Relaxed point defects in N6Ca5Mg4 (C2/m)

Each is one defect in a periodic cell, named by the atoms that it adds and removes. Nearby atoms may have rearranged, and its site needn't be the most stable one. Unless it was free, the lattice is the bulk crystal's, which may come from another functional.

La in place of one Ca atom (Ca24LaMg20N30, charge -1, atomic moments summing to 0.8 μB), relaxed in r2SCAN:
75
Lattice="5.4262 -1.7999 8.6627 6.869 8.9996 0.0389 -6.869 8.9996 -0.0389" pbc="T T T"
Ca -0.002 12.611 0.011
Ca 0.006 16.25 0
Mg -2.506 3.626 0.251
Mg -2.462 7.187 0.271
Mg 4.361 8.973 0.292
Mg -2.449 10.8 0.273
Mg -2.464 14.418 0.277
N -4.516 7.188 0.936
N -4.455 10.806 0.949
N 2.352 5.413 0.974
N 2.332 8.993 0.968
N 2.335 12.604 0.969
N -1.01 3.614 1.814
N -0.95 7.203 1.756
N 5.857 8.986 1.85
N -0.931 10.806 1.754
N -0.954 14.396 1.762
Ca 1.277 -0.014 2.44
Ca 1.276 3.609 2.439
Ca 1.298 7.196 2.428
Ca 1.306 10.802 2.434
Ca 1.295 14.401 2.432
Mg -0.907 9.005 2.945
Mg -0.91 5.419 2.987
Mg 5.957 7.18 3.027
Mg -0.9 12.6 2.975
Ca -3.172 7.21 3.103
Mg 5.967 10.798 3.071
Ca 3.693 1.802 3.151
Ca 3.686 5.392 3.152
Ca 3.694 8.998 3.156
Ca 3.697 12.601 3.155
N 1.03 9.003 4.142
N 1.011 1.8 4.162
N 1.028 5.394 4.152
N 7.885 7.197 4.193
N 1.028 12.611 4.152
N 4.416 3.603 4.501
N 4.403 7.189 4.504
N -2.45 9.002 4.454
N 4.401 10.799 4.513
N 4.403 14.407 4.505
Ca 1.736 3.591 5.514
Ca 1.733 7.201 5.501
Ca 8.606 9 5.541
Ca 1.738 10.803 5.5
Ca 1.744 14.408 5.504
Mg -0.528 5.384 5.631
Mg -0.536 9.003 5.584
Mg 6.343 3.621 5.668
Mg 6.332 7.202 5.68
Mg 6.338 10.796 5.711
Ca 4.154 1.816 6.216
Ca 4.135 5.399 6.223
Ca 4.125 9 6.219
Ca 4.133 12.605 6.228
Ca 4.156 16.193 6.218
N 6.443 1.815 6.845
N -0.428 7.19 6.806
N 6.385 5.406 6.894
N 6.362 8.995 6.902
N 6.381 12.598 6.899
N 3.078 3.613 7.682
N 9.949 5.389 7.721
N 3.097 7.198 7.687
N 9.884 8.996 7.706
N 3.101 10.807 7.689
Mg 7.939 1.829 8.402
Mg 7.895 5.383 8.379
Mg 1.069 7.176 8.367
Mg 7.878 9 8.384
Mg 7.892 12.615 8.385
Ca 5.435 7.191 8.645
La 5.427 0.005 8.661
Ca 5.425 3.551 8.656

La in place of one Ca atom (Ca24LaMg20N30, atomic moments summing to 0.4 μB), relaxed in r2SCAN:
75
Lattice="5.4262 -1.7999 8.6627 6.869 8.9996 0.0389 -6.869 8.9996 -0.0389" pbc="T T T"
Ca -0.003 12.599 0.011
Mg -2.508 3.637 0.253
Mg -2.455 7.188 0.269
Mg 4.38 8.974 0.289
Mg -2.453 10.797 0.267
Mg -2.462 14.415 0.272
N -4.511 7.191 0.938
N 2.359 5.411 0.98
N 2.355 8.998 0.971
N -4.472 10.791 0.952
N 2.345 12.608 0.98
N -0.928 7.19 1.742
N -0.922 10.806 1.738
N -0.934 14.404 1.748
N -0.957 3.596 1.76
N 5.927 9.005 1.807
Ca 1.325 3.624 2.444
Ca 1.32 7.205 2.435
Ca 1.314 10.798 2.436
Ca 1.317 14.395 2.437
Ca 1.33 -0.024 2.466
Mg -0.891 9.002 2.934
Mg -0.882 5.405 2.981
Mg 5.986 7.193 3.026
Mg -0.882 12.6 2.972
Ca 3.713 1.802 3.143
Ca 3.723 5.409 3.148
Ca -3.143 7.201 3.102
Ca 3.717 9.004 3.149
Mg 5.997 10.801 3.085
Ca 3.716 12.594 3.154
N 1.024 9.006 4.15
N 1.018 1.806 4.171
N 1.024 5.403 4.162
N 7.89 7.198 4.2
N 1.024 12.6 4.161
N -2.443 8.999 4.441
N 4.422 3.607 4.486
N 4.421 7.203 4.495
N 4.419 10.798 4.507
N 4.423 14.401 4.49
Ca 1.722 3.601 5.508
Ca 1.732 7.211 5.496
Ca 8.599 9.004 5.543
Ca 1.727 10.799 5.504
Ca 1.724 14.398 5.5
Mg -0.54 5.394 5.633
Mg -0.554 9.003 5.572
Mg 6.325 3.615 5.665
Mg 6.331 7.204 5.68
Mg 6.339 10.802 5.721
Ca 4.115 1.83 6.185
Ca 4.132 5.405 6.218
Ca 4.13 9.006 6.219
Ca 4.126 12.602 6.219
Ca 4.122 16.18 6.209
N 6.386 1.803 6.884
N 6.383 5.4 6.904
N -0.463 7.205 6.85
N 6.366 8.996 6.914
N 6.373 12.612 6.913
N 3.083 3.612 7.676
N 9.952 5.394 7.711
N 3.097 7.193 7.674
N 9.913 9.013 7.701
N 3.088 10.807 7.682
Mg 7.931 1.829 8.403
Mg 7.906 5.389 8.382
Mg 1.08 7.167 8.362
Mg 7.894 9.006 8.387
Mg 7.898 12.614 8.387
Ca 5.445 7.202 8.644
La 5.436 0.001 8.656
Ca 5.437 3.599 8.655
Ca 5.429 14.406 8.66

La in place of one Ca atom (Ca24LaMg20N30, charge -3), relaxed in r2SCAN:
75
Lattice="5.4262 -1.7999 8.6627 6.869 8.9996 0.0389 -6.869 8.9996 -0.0389" pbc="T T T"
La 0.004 1.787 0.001
Ca 0.003 12.613 0.015
Ca 0.007 16.3 0.004
Mg -2.499 3.604 0.238
Mg -2.459 7.173 0.284
Mg 4.366 8.972 0.285
Mg -2.437 10.79 0.3
Mg -2.46 14.413 0.288
N -4.513 7.171 0.934
N 2.356 5.409 0.975
N 2.327 8.988 0.962
N -4.418 10.794 0.969
N 2.332 12.589 0.959
N -0.959 7.203 1.782
N -0.922 10.8 1.773
N -0.968 14.376 1.784
N -1.05 3.614 1.858
N 5.814 8.961 1.896
Ca 1.254 -0.016 2.424
Ca 1.255 3.581 2.424
Ca 1.289 7.178 2.424
Ca 1.307 10.791 2.432
Ca 1.285 14.398 2.425
Mg -0.928 5.413 2.997
Mg 5.941 7.16 3.033
Mg -0.913 9.001 2.95
Mg -0.905 12.588 2.98
Ca -3.19 7.214 3.11
Mg 5.947 10.785 3.066
Ca 3.669 1.795 3.168
Ca 3.663 5.365 3.159
Ca 3.681 8.974 3.158
Ca 3.69 12.602 3.155
N 1.031 5.379 4.141
N 1.048 8.995 4.142
N 1.037 12.613 4.144
N 1.003 1.783 4.153
N 7.881 7.185 4.183
N 4.427 3.593 4.524
N 4.4 7.168 4.523
N -2.435 8.997 4.475
N 4.391 10.785 4.523
N 4.397 14.401 4.527
Ca 1.753 3.565 5.517
Ca 1.743 7.178 5.515
Ca 8.629 8.987 5.539
Ca 1.755 10.806 5.509
Ca 1.771 14.414 5.509
Mg -0.513 5.367 5.634
Mg -0.511 8.994 5.594
Mg 6.366 3.619 5.674
Mg 6.341 7.19 5.686
Mg 6.344 10.778 5.71
Ca 4.18 1.796 6.245
Ca 4.15 5.382 6.238
Ca 4.13 8.989 6.233
Ca 4.15 12.601 6.245
Ca 4.179 16.198 6.243
N 6.491 1.816 6.81
N -0.388 7.168 6.77
N 6.401 5.404 6.885
N 6.357 8.979 6.892
N 6.399 12.574 6.883
N 3.08 3.613 7.691
N 9.947 5.37 7.731
N 3.11 7.191 7.706
N 9.851 8.983 7.697
N 3.111 10.793 7.705
Mg 7.94 1.808 8.422
Mg 7.895 5.367 8.381
Mg 1.07 7.177 8.384
Mg 7.87 8.99 8.367
Mg 7.896 12.609 8.383
Ca 5.426 3.481 8.661
Ca 5.438 7.165 8.653

La in place of one Ca atom (Ca24LaMg20N30, charge -2, atomic moments summing to 0.4 μB), loosely relaxed in r2SCAN:
75
Lattice="5.4262 -1.7999 8.6627 6.869 8.9996 0.0389 -6.869 8.9996 -0.0389" pbc="T T T"
Ca 0.002 12.631 0.002
Mg -2.506 3.624 0.254
Mg -2.452 7.182 0.271
Mg 4.365 8.978 0.293
Mg -2.433 10.802 0.277
Mg -2.454 14.423 0.277
N -4.507 7.189 0.931
N -4.424 10.805 0.945
N 2.36 5.416 0.968
N 2.324 8.997 0.952
N 2.322 12.605 0.955
N -1.043 3.628 1.843
N -0.963 7.217 1.777
N -0.921 10.809 1.759
N -0.965 14.385 1.779
N 5.822 8.972 1.885
Ca 1.252 0.001 2.421
Ca 1.251 3.592 2.423
Ca 1.29 7.194 2.417
Ca 1.313 10.802 2.437
Ca 1.29 14.415 2.426
Mg -0.922 5.424 2.987
Mg 5.939 7.175 3.028
Mg -0.894 9.014 2.957
Mg -0.894 12.595 2.98
Ca 3.689 1.807 3.148
Ca -3.186 7.22 3.112
Ca 3.686 8.992 3.148
Mg 5.946 10.8 3.061
Ca 3.695 12.615 3.148
Ca 3.668 5.377 3.153
N 1.038 5.389 4.13
N 1.056 8.999 4.137
N 1.047 12.627 4.138
N 1.012 1.792 4.153
N 7.881 7.204 4.183
N 4.429 3.602 4.511
N 4.396 7.182 4.513
N -2.436 9.011 4.459
N 4.39 10.8 4.52
N 4.408 14.413 4.521
Ca 1.761 3.583 5.502
Ca 1.75 7.182 5.505
Ca 8.628 8.998 5.545
Ca 1.757 10.817 5.498
Ca 1.778 14.429 5.5
Mg -0.501 5.382 5.626
Mg -0.503 9.005 5.592
Mg 6.374 3.628 5.663
Mg 6.336 7.207 5.676
Mg 6.341 10.792 5.698
Ca 4.193 1.801 6.231
Ca 4.156 5.392 6.228
Ca 4.134 8.999 6.222
Ca 4.153 12.61 6.235
Ca 4.192 16.212 6.229
N 6.492 1.832 6.807
N -0.381 7.179 6.77
N 6.411 5.416 6.873
N 6.368 8.995 6.892
N 6.406 12.589 6.876
N 3.083 3.614 7.681
N 9.954 5.388 7.725
N 3.119 7.199 7.699
N 9.871 8.999 7.708
N 3.117 10.807 7.697
Mg 7.946 1.827 8.4
Mg 7.899 5.38 8.375
Mg 1.079 7.179 8.361
Mg 7.881 9.003 8.374
Mg 7.897 12.621 8.38
Ca 5.44 7.171 8.646
La 5.434 0.003 8.658
Ca 5.433 3.529 8.656
Ca 5.437 14.476 8.661

La in place of one Ca atom (Ca49LaMg40N60, charge +1), relaxed in r2SCAN:
150
Lattice="-5.4262 8.9996 -8.6627 -5.4262 -8.9996 -8.6627 -13.738 0 -0.0778" pbc="T T T"
Mg -13.364 -0.053 -17.054
N -15.379 -0.006 -16.388
N -18.666 -1.809 -15.606
N -11.786 0.01 -15.587
N -18.672 1.8 -15.613
Ca -16.416 -1.804 -14.926
Ca -16.427 1.799 -14.925
Ca -9.526 -0.042 -14.845
Mg -18.608 -0.003 -14.386
Mg -11.756 -1.808 -14.342
Mg -11.729 1.8 -14.287
Ca -20.854 -1.815 -14.249
Ca -14.027 0.007 -14.196
Ca -20.867 1.8 -14.244
N -16.703 -3.603 -13.196
N -9.859 -1.793 -13.164
N -16.709 0.001 -13.202
N -9.842 1.8 -13.157
N -16.708 3.599 -13.203
N -20.159 -3.606 -12.903
N -13.315 -1.797 -12.871
N -20.174 -0.005 -12.91
N -13.298 1.8 -12.859
N -20.174 3.605 -12.91
Ca -15.991 -5.407 -11.87
Ca -15.997 -1.796 -11.86
Ca -16.011 1.8 -11.853
Ca -15.997 5.396 -11.861
Ca -9.164 -3.585 -11.818
Ca -9.139 0.001 -11.806
Ca -9.139 3.599 -11.807
Mg -11.41 -5.396 -11.681
Mg -18.263 -3.591 -11.725
Mg -11.419 -1.788 -11.685
Mg -18.273 -0.001 -11.723
Mg -11.4 1.8 -11.655
Mg -18.272 3.602 -11.723
Mg -11.419 5.389 -11.685
Ca -20.492 -5.358 -11.222
Ca -20.469 -1.794 -11.183
Ca -20.468 1.801 -11.184
Ca -20.469 5.395 -11.184
Ca -13.602 -3.596 -11.141
Ca -13.604 0.006 -11.139
Ca -13.603 3.595 -11.139
N -18.233 -5.409 -10.48
N -11.353 -3.591 -10.461
N -18.216 -1.804 -10.489
N -11.348 0.002 -10.451
N -18.216 1.8 -10.495
N -11.348 3.598 -10.451
N -18.216 5.404 -10.489
N -14.639 -5.393 -9.679
N -14.64 -1.795 -9.682
N -14.642 1.8 -9.684
N -14.639 5.394 -9.682
N -7.767 -7.2 -9.627
N -7.782 -3.593 -9.648
N -7.774 0.002 -9.646
N -7.774 3.597 -9.646
N -7.782 7.193 -9.647
Mg -9.823 -7.2 -8.971
Mg -16.655 -5.349 -9.014
Mg -9.836 -3.576 -8.98
Mg -16.682 -1.788 -9.012
Mg -9.821 0.006 -8.97
Mg -16.686 1.8 -9.012
Mg -9.821 3.594 -8.97
Mg -16.681 5.388 -9.012
Mg -9.836 7.177 -8.98
La -5.427 -7.202 -8.662
Ca -12.296 -5.391 -8.702
Ca -5.427 -3.544 -8.663
Ca -12.296 -1.784 -8.702
Ca -5.427 0.01 -8.663
Ca -12.296 1.8 -8.702
Ca -5.427 3.589 -8.663
Ca -12.296 5.384 -8.702
Ca -5.427 7.144 -8.663
Ca -12.296 8.991 -8.703
Mg -14.769 -7.2 -8.434
Mg -7.938 -5.347 -8.391
Mg -14.756 -3.577 -8.425
Mg -7.911 -1.788 -8.393
Mg -14.771 0.005 -8.434
Mg -7.905 1.8 -8.392
Mg -14.771 3.594 -8.434
Mg -7.911 5.387 -8.392
Mg -14.756 7.177 -8.424
N -16.825 -7.2 -7.776
N -16.811 -3.594 -7.757
N -16.818 0.002 -7.759
N -16.818 3.598 -7.758
N -16.811 7.193 -7.757
N -9.954 -5.393 -7.726
N -9.953 -1.794 -7.723
N -9.95 1.8 -7.721
N -9.953 5.394 -7.723
N -13.244 0.002 -6.953
N -13.244 3.598 -6.953
N -6.36 -5.41 -6.925
N -13.239 -3.591 -6.943
N -6.376 -1.805 -6.916
N -6.376 1.8 -6.909
N -6.376 5.404 -6.916
Ca -10.989 -3.597 -6.264
Ca -10.989 0.005 -6.266
Ca -10.989 3.593 -6.265
Ca -4.1 -5.359 -6.182
Ca -4.123 -1.795 -6.221
Ca -4.124 1.799 -6.22
Ca -4.123 5.393 -6.22
Mg -13.182 -5.397 -5.723
Mg -6.33 -3.592 -5.68
Mg -13.173 -1.789 -5.719
Mg -6.319 -0.002 -5.682
Mg -13.193 1.8 -5.748
Mg -6.32 3.601 -5.682
Mg -13.173 5.388 -5.719
Ca -15.427 -3.585 -5.586
Ca -15.453 0.001 -5.598
Ca -8.581 1.8 -5.551
Ca -15.454 3.599 -5.597
Ca -8.601 -5.407 -5.534
Ca -8.595 -1.796 -5.544
Ca -8.595 5.396 -5.544
N -4.433 -3.606 -4.502
N -11.277 -1.796 -4.534
N -4.418 -0.005 -4.494
N -11.295 1.8 -4.545
N -4.418 3.605 -4.494
N -7.889 -3.603 -4.208
N -14.733 -1.793 -4.24
N -7.884 0.001 -4.202
N -14.75 1.799 -4.247
N -7.884 3.599 -4.202
Ca -3.739 -1.815 -3.155
Ca -10.564 0.007 -3.208
Ca -3.725 1.8 -3.16
Mg -12.836 -1.808 -3.062
Mg -12.862 1.801 -3.115
Mg -5.984 -0.002 -3.019
Ca -15.065 -0.041 -2.56
Ca -8.176 -1.802 -2.478
Ca -8.166 1.801 -2.479
N -5.926 -1.809 -1.799
N -12.806 0.009 -1.818
N -5.92 1.8 -1.792
N -9.213 -0.007 -1.016
Mg -11.229 -0.051 -0.351

La in place of one Ca atom (Ca24LaMg20N30, charge +1), loosely relaxed in HSE06:
75
Lattice="5.4262 -1.7999 8.6627 6.869 8.9996 0.0389 -6.869 8.9996 -0.0389" pbc="T T T"
Ca -0.002 12.595 0.012
Mg -2.477 10.796 0.244
Mg -2.497 3.648 0.266
Mg -2.464 7.192 0.257
Mg 4.368 8.952 0.303
Mg -2.464 14.413 0.265
N -4.536 10.802 0.924
N 2.357 5.403 0.99
N -4.512 7.198 0.952
N 2.354 8.996 0.985
N 2.359 12.606 0.991
N -0.915 3.584 1.732
N -0.945 7.184 1.736
N -0.959 10.804 1.736
N -0.943 14.41 1.749
N 5.955 9.019 1.767
Ca 1.299 7.21 2.438
Ca 1.284 10.799 2.435
Ca 1.299 14.388 2.446
Ca 1.334 -0.04 2.484
Ca 1.329 3.646 2.486
Mg -0.898 8.996 2.937
Mg -0.883 5.399 2.982
Mg 5.98 7.204 3.023
Mg -0.886 12.601 2.976
Ca 3.721 1.806 3.139
Ca -3.139 7.186 3.1
Mg 6.003 10.801 3.086
Ca 3.736 5.415 3.151
Ca 3.721 9.011 3.154
Ca 3.715 12.587 3.162
N 1.026 1.802 4.185
N 1.015 5.411 4.171
N 7.882 7.197 4.21
N 1.009 9.005 4.151
N 1.019 12.587 4.168
N -2.465 9 4.431
N 4.415 3.604 4.483
N 4.41 7.21 4.492
N 4.421 10.799 4.505
N 4.417 14.393 4.486
Ca 1.703 3.615 5.516
Ca 1.713 7.218 5.495
Ca 1.712 10.79 5.505
Ca 1.695 14.385 5.505
Mg -0.554 5.403 5.638
Mg -0.574 8.998 5.573
Ca 8.579 8.995 5.554
Mg 6.316 3.6 5.673
Mg 6.317 7.203 5.681
Mg 6.329 10.803 5.718
Ca 4.105 1.841 6.173
Ca 4.132 5.408 6.211
Ca 4.144 9.004 6.22
Ca 4.129 12.594 6.217
Ca 4.103 16.158 6.168
N 6.353 1.783 6.922
N 6.374 5.393 6.909
N -0.523 7.217 6.889
N 6.386 8.999 6.922
N 6.374 12.615 6.918
N 3.073 3.6 7.665
N 9.944 5.403 7.704
N 3.074 7.192 7.663
N 9.968 9.001 7.728
N 3.079 10.807 7.673
Mg 7.932 1.852 8.391
Mg 7.897 5.39 8.389
Mg 1.061 7.152 8.351
Mg 7.911 9.004 8.408
Mg 7.893 12.609 8.397
Ca 5.435 7.208 8.646
La 5.426 0.008 8.658
Ca 5.427 3.646 8.657
Ca 5.427 14.348 8.662

La in place of one Ca atom (Ca24LaMg20N30, atomic moments summing to 0.3 μB), relaxed in HSE06:
75
Lattice="5.4262 -1.7999 8.6627 6.869 8.9996 0.0389 -6.869 8.9996 -0.0389" pbc="T T T"
Ca 0.001 12.601 0.011
Mg -2.504 3.638 0.241
Mg -2.453 7.188 0.266
Mg 4.376 8.971 0.283
Mg -2.454 10.798 0.266
Mg -2.461 14.412 0.269
N -4.508 7.188 0.947
N 2.362 5.413 0.988
N 2.355 9 0.979
N -4.473 10.792 0.961
N 2.351 12.608 0.983
N -0.93 7.188 1.742
N -0.922 10.806 1.738
N -0.933 14.406 1.748
N -0.951 3.586 1.751
N 5.932 9.009 1.798
Ca 1.312 7.203 2.436
Ca 1.31 10.801 2.437
Ca 1.312 14.396 2.439
Ca 1.327 -0.026 2.47
Ca 1.324 3.628 2.454
Mg -0.889 9.001 2.935
Mg -0.88 5.399 2.98
Mg 5.988 7.198 3.024
Mg -0.88 12.601 2.974
Ca 3.727 1.802 3.139
Ca 3.734 5.407 3.149
Ca -3.135 7.2 3.103
Ca 3.728 9.003 3.147
Mg 6.002 10.797 3.088
Ca 3.728 12.597 3.15
N 1.026 9.004 4.15
N 1.02 1.804 4.176
N 1.023 5.404 4.165
N 7.89 7.199 4.205
N 1.024 12.599 4.162
N -2.445 8.999 4.439
N 4.422 3.606 4.487
N 4.419 7.204 4.49
N 4.418 10.8 4.502
N 4.421 14.4 4.487
Ca 1.712 3.604 5.51
Ca 1.718 7.207 5.502
Ca 1.717 10.8 5.506
Ca 1.71 14.398 5.502
Mg -0.544 5.404 5.635
Mg -0.557 9.006 5.567
Ca 8.589 9 5.554
Mg 6.325 3.606 5.668
Mg 6.325 7.203 5.68
Mg 6.333 10.803 5.719
Ca 4.119 1.83 6.182
Ca 4.133 5.409 6.214
Ca 4.134 9.004 6.216
Ca 4.132 12.6 6.216
Ca 4.121 16.175 6.199
N 6.382 1.794 6.894
N 6.378 5.398 6.904
N -0.474 7.218 6.863
N 6.366 8.998 6.915
N 6.373 12.615 6.911
N 3.083 3.617 7.666
N 9.95 5.39 7.703
N 3.094 7.195 7.67
N 9.919 9.012 7.692
N 3.091 10.805 7.674
Mg 7.937 1.832 8.407
Mg 7.904 5.392 8.384
Mg 1.079 7.166 8.371
Mg 7.899 9.005 8.385
Mg 7.897 12.616 8.387
Ca 5.444 7.202 8.643
La 5.435 0.002 8.658
Ca 5.438 3.603 8.654
Ca 5.431 14.401 8.662

La in place of one Ca atom (Ca24LaMg20N30, charge -1, atomic moments summing to 0.7 μB), relaxed in HSE06:
75
Lattice="5.4262 -1.7999 8.6627 6.869 8.9996 0.0389 -6.869 8.9996 -0.0389" pbc="T T T"
Ca -0.003 12.61 0.008
Mg -2.509 3.629 0.248
Mg -2.46 7.185 0.271
Mg 4.36 8.97 0.289
Mg -2.451 10.8 0.277
Mg -2.461 14.418 0.276
N -4.516 7.186 0.947
N 2.355 5.417 0.985
N 2.33 8.996 0.972
N -4.455 10.804 0.956
N 2.332 12.605 0.973
N -1.007 3.612 1.807
N -0.947 7.206 1.758
N 5.859 8.983 1.846
N -0.926 10.806 1.752
N -0.951 14.391 1.763
Ca 1.276 -0.009 2.448
Ca 1.275 3.605 2.445
Ca 1.297 7.198 2.43
Ca 1.306 10.803 2.435
Ca 1.294 14.403 2.436
Mg -0.907 5.413 2.984
Mg 5.958 7.183 3.026
Mg -0.894 9.007 2.951
Mg -0.891 12.597 2.979
Ca 3.707 1.803 3.145
Ca -3.16 7.215 3.106
Mg 5.964 10.797 3.07
Ca 3.696 5.388 3.154
Ca 3.709 8.992 3.152
Ca 3.716 12.608 3.152
N 1.039 9.003 4.146
N 1.008 1.797 4.167
N 1.028 5.39 4.153
N 7.882 7.199 4.196
N 1.032 12.614 4.155
N -2.446 9.005 4.45
N 4.417 3.602 4.499
N 4.399 7.187 4.501
N 4.392 10.799 4.51
N 4.403 14.411 4.503
Ca 1.723 3.587 5.511
Ca 1.716 7.193 5.504
Ca 8.593 8.999 5.549
Ca 1.722 10.809 5.504
Ca 1.735 14.413 5.502
Mg -0.531 5.389 5.633
Mg -0.533 9.004 5.586
Mg 6.342 3.618 5.669
Mg 6.322 7.205 5.677
Mg 6.325 10.794 5.706
Ca 4.156 1.811 6.208
Ca 4.137 5.398 6.22
Ca 4.125 8.999 6.221
Ca 4.134 12.604 6.226
Ca 4.157 16.196 6.211
N 6.441 1.818 6.849
N -0.43 7.19 6.81
N 6.381 5.41 6.893
N 6.357 8.995 6.904
N 6.378 12.595 6.897
N 3.078 3.616 7.669
N 9.946 5.386 7.71
N 3.1 7.197 7.683
N 9.886 8.997 7.699
N 3.101 10.806 7.684
Mg 7.94 1.832 8.406
Mg 7.892 5.384 8.379
Mg 1.071 7.173 8.369
Mg 7.883 9.002 8.378
Mg 7.891 12.617 8.384
Ca 5.435 7.192 8.648
La 5.428 0 8.659
Ca 5.428 3.557 8.658
Ca 5.43 14.444 8.661

La in place of one Ca atom (Ca24LaMg20N30, charge -3), relaxed in HSE06:
75
Lattice="5.4262 -1.7999 8.6627 6.869 8.9996 0.0389 -6.869 8.9996 -0.0389" pbc="T T T"
La 0.006 1.79 0.001
Ca 0 5.279 0.002
Ca 0.001 12.613 0.012
Ca 0.009 16.301 0.003
Mg -2.507 3.604 0.237
Mg -2.459 7.169 0.285
Mg 4.362 8.97 0.279
Mg -2.435 10.79 0.304
Mg -2.457 14.414 0.289
N 2.359 5.415 0.988
N -4.514 7.165 0.95
N 2.32 8.986 0.968
N -4.414 10.798 0.977
N 2.321 12.588 0.965
N -1.046 3.612 1.849
N -0.953 7.21 1.783
N -0.909 10.799 1.769
N -0.961 14.369 1.785
N 5.817 8.955 1.888
Ca 1.252 -0.006 2.43
Ca 1.249 3.576 2.428
Ca 1.287 7.177 2.427
Ca 1.31 10.792 2.434
Ca 1.286 14.4 2.43
Mg -0.921 5.407 2.99
Mg 5.943 7.163 3.031
Mg -0.9 9.004 2.96
Mg -0.895 12.583 2.985
Ca -3.173 7.218 3.11
Mg 5.945 10.782 3.062
Ca 3.709 12.607 3.146
Ca 3.687 1.793 3.159
Ca 3.674 5.363 3.158
Ca 3.698 8.97 3.151
N 1.037 5.377 4.145
N 1.059 8.996 4.149
N 1.045 12.614 4.149
N 1.003 1.783 4.16
N 7.883 7.186 4.187
N 4.424 3.593 4.518
N 4.392 7.164 4.518
N -2.436 8.998 4.467
N 4.378 10.785 4.518
N 4.397 14.405 4.521
Ca 1.737 3.564 5.519
Ca 1.727 7.174 5.52
Ca 8.614 8.987 5.547
Ca 1.738 10.809 5.518
Ca 1.762 14.416 5.51
Mg -0.513 5.373 5.637
Mg -0.511 8.998 5.602
Mg 6.363 3.618 5.675
Mg 6.331 7.194 5.681
Mg 6.333 10.776 5.703
Ca 4.184 1.787 6.237
Ca 4.149 5.378 6.236
Ca 4.124 8.986 6.232
Ca 4.148 12.603 6.24
Ca 4.186 16.206 6.239
N 6.488 1.825 6.817
N -0.386 7.168 6.778
N 6.396 5.411 6.883
N 6.344 8.98 6.896
N 6.389 12.57 6.883
N 3.08 3.613 7.678
N 9.947 5.366 7.718
N 3.114 7.19 7.701
N 9.849 8.983 7.689
N 3.116 10.794 7.699
Mg 7.942 1.812 8.427
Mg 7.894 5.366 8.378
Mg 1.074 7.175 8.392
Mg 7.871 8.99 8.363
Mg 7.893 12.609 8.382
Ca 5.435 7.165 8.654

La in place of one Ca atom (Ca24LaMg20N30, charge -2, atomic moments summing to 0.4 μB), relaxed in HSE06:
75
Lattice="5.4262 -1.7999 8.6627 6.869 8.9996 0.0389 -6.869 8.9996 -0.0389" pbc="T T T"
Ca 0.004 12.618 0.003
Mg -2.504 3.63 0.25
Mg -2.453 7.184 0.274
Mg 4.365 8.968 0.291
Mg -2.443 10.803 0.282
Mg -2.453 14.422 0.279
N -4.513 7.186 0.939
N -4.446 10.808 0.94
N 2.358 5.421 0.976
N 2.329 8.997 0.963
N 2.329 12.602 0.961
N -1.035 3.626 1.832
N -0.954 7.22 1.772
N -0.924 10.809 1.762
N -0.957 14.382 1.774
N 5.83 8.966 1.87
Ca 1.251 0 2.433
Ca 1.25 3.595 2.432
Ca 1.29 7.194 2.421
Ca 1.308 10.804 2.429
Ca 1.289 14.412 2.427
Mg -0.917 5.421 2.984
Mg 5.945 7.176 3.024
Mg -0.892 9.013 2.96
Mg 5.951 10.795 3.049
Mg -0.89 12.597 2.98
Ca 3.701 1.804 3.144
Ca -3.169 7.224 3.103
Ca 3.712 12.617 3.147
Ca 3.683 5.379 3.15
Ca 3.703 8.989 3.152
N 1.042 5.385 4.137
N 1.055 9.002 4.141
N 1.048 12.625 4.142
N 1.015 1.794 4.154
N 7.888 7.202 4.186
N 4.425 3.603 4.506
N 4.396 7.18 4.51
N -2.439 9.009 4.459
N 4.39 10.801 4.512
N 4.402 14.417 4.515
Ca 1.745 3.58 5.511
Ca 1.733 7.185 5.506
Ca 8.613 9.001 5.547
Ca 1.742 10.816 5.499
Ca 1.762 14.425 5.502
Mg -0.507 5.382 5.63
Mg -0.506 9.008 5.603
Mg 6.368 3.628 5.668
Mg 6.334 7.207 5.673
Mg 6.338 10.791 5.692
Ca 4.194 1.804 6.219
Ca 4.155 5.393 6.225
Ca 4.137 8.999 6.225
Ca 4.155 12.609 6.232
Ca 4.195 16.208 6.22
N 6.484 1.838 6.821
N -0.39 7.178 6.781
N 6.401 5.422 6.879
N 6.37 8.995 6.891
N 6.398 12.583 6.881
N 3.088 3.619 7.674
N 9.956 5.383 7.715
N 3.116 7.202 7.692
N 9.889 8.996 7.713
N 3.116 10.807 7.69
Mg 7.949 1.835 8.401
Mg 7.898 5.382 8.373
Mg 1.079 7.175 8.363
Mg 7.888 9.001 8.371
Mg 7.898 12.62 8.378
Ca 5.44 7.186 8.65
La 5.436 0.002 8.658
Ca 5.433 3.542 8.658
Ca 5.437 14.462 8.659
